Relaxed structures: amorphous Co75P15Nb10

A learned potential made each cell by melting and quenching, and DFT then relaxed it at 0 K.

A cell of the glass, with its volume free (75 Co, 10 Nb and 15 P atoms), relaxed in r2SCAN:
100
Lattice="10.4939 0 0 0 10.4939 0 0 0 10.4939" pbc="T T T"
Co 1.622 5.746 0.016
P 0.682 1.736 0.166
Co 3.565 9.415 0.212
P 9.465 8.93 0.427
Co 5.496 8.126 0.72
Co 1.903 3.491 0.913
Co 1.173 9.59 0.998
Co 9.593 0.587 1.099
Co 2.643 1.11 1.071
P 10.34 5.08 1.138
Nb 3.83 5.228 1.248
Co 7.451 9.743 1.245
Co 0.195 7.38 1.337
Nb 5.201 0.736 1.435
Co 6.03 3.52 1.444
Co 2.609 7.564 1.352
Co 9.863 2.951 1.543
Co 7.69 1.894 1.594
Co 8.151 4.878 1.598
Co 8.138 7.48 1.765
Co 6.116 6.165 1.897
Co 3.777 3.04 2.383
Co 3.421 9.405 2.599
Co 1.46 5.786 2.652
Co 9.587 9.373 2.799
Co 1.108 0.305 3.013
Co 5.98 8.623 2.982
Co 1.41 2.819 3.115
Co 7.221 0.322 3.328
Co 9.945 4.597 3.333
Co 3.798 6.993 3.272
Co 1.39 8.331 3.288
Co 3.197 1.127 3.486
Co 9.912 6.987 3.545
Co 9.652 1.43 3.568
Co 5.607 2.145 3.607
Co 5.32 4.592 3.559
P 3.049 4.882 3.756
Nb 7.718 3.359 3.886
Co 7.717 5.905 3.852
P 5.021 10.337 3.888
P 5.79 6.85 4.166
Co 8.083 8.231 4.426
Co 3.344 3.002 4.873
Co 2.454 9.867 4.881
Co 1.291 4.425 5.048
P 8.491 10.45 4.986
P 10.055 3.124 5.051
Co 1.376 1.575 5.216
Nb 1.873 6.884 5.349
Nb 0.026 9.211 5.371
Co 4.268 5.764 5.45
Co 6.458 9.695 5.494
Co 4.602 1.122 5.61
Co 5.437 3.422 5.708
Co 7.043 1.577 5.814
Nb 4.259 8.48 5.81
P 7.021 4.868 5.921
Nb 9.453 5.916 5.869
Co 6.602 6.984 6.185
Co 9.612 1.291 6.27
Co 8.536 3.483 6.612
Co 2.835 4.329 6.841
P 0.892 0.494 7.235
Co 3.13 0.519 7.191
Co 0.642 3.161 7.158
Co 1.911 8.959 7.161
Co 8.567 7.846 7.298
P 0.231 7.561 7.374
Co 8.097 10.179 7.429
Co 5.106 5.183 7.506
P 6.319 8.864 7.543
Co 3.304 6.759 7.594
Co 5.676 0.621 7.659
Co 4.204 2.672 7.727
P 8.024 1.777 7.947
Co 6.433 3.258 7.856
Co 1.105 5.579 7.874
P 9.64 4.604 8.062
Co 7.559 5.519 8.07
Co 4.012 9.014 8.4
Co 5.781 7.141 8.703
Co 10.068 1.395 8.814
Co 10.013 9.334 8.798
Co 2.183 2.413 8.927
Co 3.168 4.662 9.112
Co 1.759 0.067 9.28
Co 4.005 0.842 9.383
Nb 1.691 7.949 9.453
Nb 9.574 6.551 9.627
Co 7.719 8.425 9.577
Co 0.296 3.821 9.676
Co 5.865 9.887 9.734
Co 7.979 0.5 9.831
Co 6.113 2.019 9.821
Co 5.667 4.708 9.772
Nb 8.195 3.535 9.911
Co 3.893 6.891 9.921
P 7.134 6.259 10.364
Co 4.074 2.912 10.468

A cell of the glass, with its volume free (75 Co, 10 Nb and 15 P atoms), relaxed in r2SCAN:
100
Lattice="10.473 0 0 0 10.473 0 0 0 10.473" pbc="T T T"
Co 5.824 7.808 0.026
Co 9.088 4.412 0.234
Co 2.244 2.541 0.357
Co 8.231 8.348 0.363
P 5.031 10.036 0.442
Co 5.672 1.674 0.562
P 3.776 7.019 0.65
P 0.782 4.199 0.699
Co 2.651 9.428 0.703
Co 10.177 2.273 0.956
Nb 0.289 8.664 1.144
Co 9.116 0.112 1.253
Co 2.634 5.151 1.376
Co 5.895 5.585 1.529
Co 0.294 6.126 1.573
Co 8.265 6.208 1.713
Co 1.253 0.651 1.792
Nb 4.345 3.496 1.846
Co 3.608 0.975 1.939
Co 7.188 3.755 1.981
Co 6.706 10.035 1.974
Co 4.548 8.614 2.09
P 7.952 1.668 2.225
Co 2.315 7.419 2.185
P 6.579 7.542 2.17
Co 1.66 3.084 2.627
Co 8.476 8.573 2.777
Nb 9.585 4.197 2.928
Co 5.964 1.777 3.065
Co 9.931 1.652 3.231
Co 2.503 9.527 3.218
P 9.71 6.714 3.401
Co 10.307 9.864 3.422
Nb 4.311 6.258 3.525
Co 1.478 5.519 3.574
Co 4.898 10.395 3.707
Co 1.687 1.257 3.99
Co 5.628 3.861 4.088
Co 1.061 7.767 4.102
Co 6.199 8.384 4.096
Co 3.884 2.036 4.173
Co 7.926 2.827 4.275
Nb 7.411 5.915 4.292
Nb 7.83 0.032 4.526
P 4.001 8.477 4.654
Co 0.384 3.28 4.847
Nb 2.908 4.182 4.854
Co 9.271 8.207 4.987
P 1.14 9.745 5.174
Co 3.194 0.059 5.441
Co 10.216 0.952 5.478
Co 0.069 5.948 5.536
Co 5.926 1.563 5.57
Co 2.598 6.625 5.692
P 5.175 5.128 5.822
Co 5.413 9.733 5.977
Co 2.163 2.124 6.092
Co 6.866 3.731 6.23
Co 9.122 4.224 6.21
Co 7.264 8.25 6.206
Co 5.05 7.192 6.35
Co 8.254 1.866 6.472
Co 0.751 8.172 6.586
Co 4.446 3.062 6.671
Co 3.153 8.681 6.907
Co 1.26 4.418 7.044
P 9.23 7.318 7.029
Co 9.278 9.67 7.037
P 10.466 2.523 7.061
Co 7.497 5.943 7.09
Co 7.169 10.421 7.323
Co 3.956 0.925 7.463
Co 3.566 5.106 7.543
Nb 1.216 0.176 7.56
Co 1.644 6.591 7.915
Co 5.863 4.518 8.235
Co 9.858 5.538 8.332
Nb 6.281 1.937 8.375
Co 2.269 2.511 8.373
Co 8.226 3.739 8.423
P 5.901 6.855 8.431
Co 7.63 8.263 8.537
Nb 5.063 9.376 8.485
Co 9.194 1.316 8.567
Co 3.771 7.177 8.821
Co 10.252 8.073 8.917
Co 2.093 8.919 8.989
Co 0.154 3.191 9.175
Co 4.219 3.041 9.39
Co 2.209 4.7 9.416
P 9.356 9.912 9.561
Co 7.418 5.834 9.734
Co 3.424 0.75 9.761
Co 7.182 10.398 9.889
Co 0.883 0.639 9.99
Co 4.595 5.27 10.114
Co 1.697 6.957 10.239
P 6.369 3.806 10.342
P 9.545 6.603 10.341
Co 8.026 2.221 10.464

A cell of the glass, with its volume free (75 Co, 10 Nb and 15 P atoms), relaxed in r2SCAN:
100
Lattice="10.4843 0 0 0 10.4843 0 0 0 10.4843" pbc="T T T"
Co 0.882 4.558 0.093
Co 8.44 7.021 0.059
P 8.811 9.13 0.058
P 8.402 2.239 0.341
Co 4.973 0.256 0.531
Co 2.559 8.12 0.526
Nb 0.857 9.778 0.593
Co 4.552 6.53 0.724
Co 0.307 7.059 0.757
Co 0.175 2.18 0.945
Co 4.971 4.204 0.95
P 2.35 6.004 0.88
P 4.602 8.697 0.915
Co 2.64 1.048 1.065
Co 9.224 4.264 1.138
Co 6.955 5.75 1.271
Co 6.856 9.195 1.466
Co 9.153 0.264 1.629
Nb 2.487 3.472 1.839
Co 6.972 1.116 1.952
Co 4.888 2.055 2.026
P 9.096 6.235 2.108
Co 9.131 8.38 2.182
Co 6.885 3.576 2.311
Co 3.192 9.598 2.538
Co 0.909 0.889 2.781
Co 0.83 5.566 2.795
P 5.469 5.608 2.812
Co 5.172 7.792 2.775
Co 8.873 2.312 2.874
Co 3.213 6.095 2.892
Co 1.213 8.222 2.92
Co 0.404 3.321 3.213
Co 5.508 10.332 3.326
Co 3.335 1.255 3.439
Co 4.482 3.774 3.586
Co 8.796 4.611 3.578
Co 7.412 6.779 3.635
P 7.404 9.019 3.568
Co 9.864 9.688 3.95
Co 6.177 2.081 4.05
Co 9.911 6.942 4.145
P 3.503 8.085 4.143
Co 7.97 0.573 4.155
Co 2.56 4.484 4.635
Co 6.53 4.548 4.606
Co 1.602 10.19 4.667
Co 10.138 1.483 4.827
Co 1.8 2.24 4.814
Co 4.554 6.108 4.924
Co 1.874 6.762 4.946
Co 5.817 8.404 4.954
Co 3.873 10.063 5.122
Co 4.053 2.01 5.494
Co 8.368 3.044 5.487
Nb 0.22 4.434 5.506
P 0.44 8.346 5.481
Co 8.503 5.732 5.68
Nb 8.367 8.402 5.933
P 6.499 6.586 5.975
Nb 6.177 0.162 6.099
P 6.117 2.722 6.175
Co 3.841 7.876 6.345
Co 4.419 4.204 6.397
Co 8.568 0.713 6.455
Co 10.471 10.091 6.675
Co 2.219 0.771 6.881
Co 2.362 3.244 6.882
Co 2.621 5.841 7
Co 10.412 6.623 6.974
Co 0.008 2.21 7.092
Co 6.915 4.559 7.057
P 3.98 9.832 7.337
Co 1.744 8.407 7.35
Co 6.061 8.38 7.399
Co 9.123 4.401 7.553
Co 5.102 6.072 7.577
Nb 4.409 1.888 8.063
Co 0.934 4.526 8.112
Co 7.754 6.727 8.136
Nb 7.612 2.139 8.204
Co 7.99 9.612 8.183
P 1.006 10.228 8.578
Co 5.572 3.939 8.76
Co 10.008 8.363 8.789
Co 5.663 10.323 8.755
Nb 3.931 7.773 8.94
Co 1.49 6.776 9.108
Co 9.808 5.855 9.243
Co 9.634 0.67 9.289
Nb 1.687 2.143 9.297
Nb 3.313 4.721 9.315
Co 3.047 10.22 9.339
Co 9.81 3.232 9.404
Co 7.707 4.508 9.67
P 5.965 5.964 9.666
Co 6.334 8.183 9.875
Co 7.38 0.261 10.222
Co 6.203 2.346 10.412
P 3.959 2.454 10.442

A cell of the glass, with its volume free (75 Co, 10 Nb and 15 P atoms), relaxed in r2SCAN:
100
Lattice="10.5019 0 0 0 10.5019 0 0 0 10.5019" pbc="T T T"
Co 7.642 3.013 0.011
Co 6.903 0.845 0.101
Co 3.988 4.217 0.052
Co 2.194 6.08 0.096
P 8.476 5.339 0.244
Co 4.576 0.333 0.552
Co 9.138 1.184 0.799
Co 7.149 6.885 0.853
Co 0.852 1.867 1.006
P 1.243 4.147 0.958
Co 3.12 2.296 1.166
Co 5.557 2.485 1.229
Co 0.776 8.281 1.261
Nb 8.432 9.168 1.35
Co 9.462 3.659 1.45
Co 4.679 6.374 1.449
Co 2.305 10.363 1.446
P 2.709 7.419 1.917
Nb 10.307 6.143 2.047
Co 4.252 8.961 2.113
P 4.62 4.258 2.152
Co 2.634 5.275 2.337
Co 6.302 10.22 2.273
Co 0.126 10.311 2.275
Co 7.507 1.905 2.375
Nb 7.132 4.642 2.356
Co 4.222 0.821 2.786
Nb 6.257 7.655 2.914
Co 9.83 1.98 3.088
Co 0.96 3.58 3.063
Co 9.501 8.182 3.332
Co 1.697 1.25 3.407
Co 3.197 3.13 3.454
Co 8.594 0.182 3.646
Co 1.365 7.422 3.64
P 9.389 4.487 3.683
Co 5.602 2.881 3.767
Co 2.582 9.549 3.834
Co 5.011 5.444 3.987
Co 3.655 7.32 4.155
Co 7.763 6.171 4.297
Co 6.357 0.785 4.363
Co 4.89 9.376 4.462
Co 0.25 9.723 4.526
Co 2.092 5.113 4.577
Co 7.431 8.937 4.583
Co 3.82 1.244 4.944
Nb 7.976 2.821 4.9
Co 10.138 6.253 4.857
Co 10.23 1.334 5.361
P 1.883 2.434 5.389
Co 4.056 3.552 5.536
Co 0.082 3.798 5.46
P 9.228 8.152 5.55
Co 6.211 4.437 5.701
Co 1.923 0.086 5.907
Nb 6.166 7.104 6.032
Co 1.184 8.105 5.997
Co 3.76 5.856 6.114
P 6.228 9.902 6.179
Co 8.575 5.005 6.349
Co 8.044 0.763 6.395
Co 5.676 1.941 6.36
P 1.124 5.874 6.381
Co 3.567 8.172 6.361
Co 4.206 10.343 6.739
Co 2.247 4.006 7.018
Co 10.157 9.897 6.994
Co 7.842 8.844 7.139
Co 9.087 2.754 7.237
Co 3.328 1.874 7.491
Nb 0.778 1.647 7.749
P 6.629 5.153 7.699
Co 4.786 3.886 7.787
Co 0.088 4.455 7.801
Nb 9.833 7.087 7.765
Co 2.218 6.858 8.039
Co 2.016 9.45 7.969
Co 5.375 8.63 8.068
Co 4.812 6.339 8.236
Co 6.337 0.301 8.293
Co 6.949 2.673 8.266
Co 8.427 4.609 8.726
P 3.128 5.037 8.738
Co 7.271 7.021 8.745
Co 8.692 0.904 8.8
P 4.137 10.41 8.861
P 8.216 9.146 9.237
Co 4.779 2.145 9.416
Co 1.92 3.3 9.509
Co 9.936 2.77 9.626
P 0.911 7.567 9.638
Co 2.381 0.897 9.739
Nb 0.178 10.052 9.857
Co 6.193 4.816 10.034
Co 10.497 5.174 9.982
P 5.415 7.141 10.092
Nb 3.305 8.509 10.202
Co 9.324 7.438 10.29
Co 6.267 9.091 10.4
